Monoclinic AgAlSnTe2S2 from first principles

This crystal was modelled from AgAlSnTe4 (I-4; itself a constructed crystal) by replacing 50% of the Te by S in an ordered pattern.

The geometry is from r2SCAN (our DFT code, 500 eV cutoff) under symmetry constraints. Single-point runs followed with the hybrid HSE06 (our DFT code). Values from PBEsol (our DFT code) follow a separate relaxation.

Computing times, on virtual CPUs of a shared AMD EPYC server
Method | k-points | One run
r2SCAN (our DFT code) | 6×6×6 | 2.5 min on 1 CPU
PBEsol (our DFT code) | 6×6×6 | 82 s on 1 CPU
r2SCAN+rVV10 (VASP) | 6×6×6 | not given
HSE06 (our DFT code) | 3×3×3 | 63 s on 1 CPU
HSE12s (VASP) | 3×3×3 | not given
One run is the wall time to compute the 7-atom cell from scratch, at fixed geometry with those k-points, plus any analysis of its bands, orbitals and charges, which differs between methods.

Spin-orbit coupling is left out of the properties listed below, though the crystal holds Te. The formation energy's elemental references include the S8 molecule.

data_AgAlSnTe2S2
_symmetry_space_group_name_H-M 'C2'
_symmetry_Int_Tables_number 5
_cell_length_a 8.437
_cell_length_b 10.835
_cell_length_c 5.94
_cell_angle_alpha 90
_cell_angle_beta 131.58
_cell_angle_gamma 90
loop_
_atom_site_label
_atom_site_fract_x
_atom_site_fract_y
_atom_site_fract_z
Al1 0 0.7349 0.5
Ag1 0 0.0186 0
Sn1 0 0.5033 0
Te1 0.2371 0.3582 0.5083
S1 0.2896 0.1384 0.0477

Band gap (eV): r2SCAN gives 1.34, HSE06 gives 1.85, PBEsol gives 0.83
Formation energy (eV/atom): r2SCAN gives −0.511, PBEsol gives −0.385
Volume per atom (Å³): r2SCAN gives 29.01, PBEsol gives 27.62
Mean static permittivity: r2SCAN gives 10.2
Harmonic-mean hole mass (m_e): r2SCAN gives 0.77

In r2SCAN the gap is indirect. Local-orbital LDA in the program SIESTA disagrees on the harmonic-mean hole mass, giving 0.23 m_e.

At 0 K, r2SCAN finds no imaginary vibration at the zone centre. Its r2SCAN energy of mixing from AgAlSnTe4 and AgAlSnS4 in the I-4 structure is +20 meV/atom.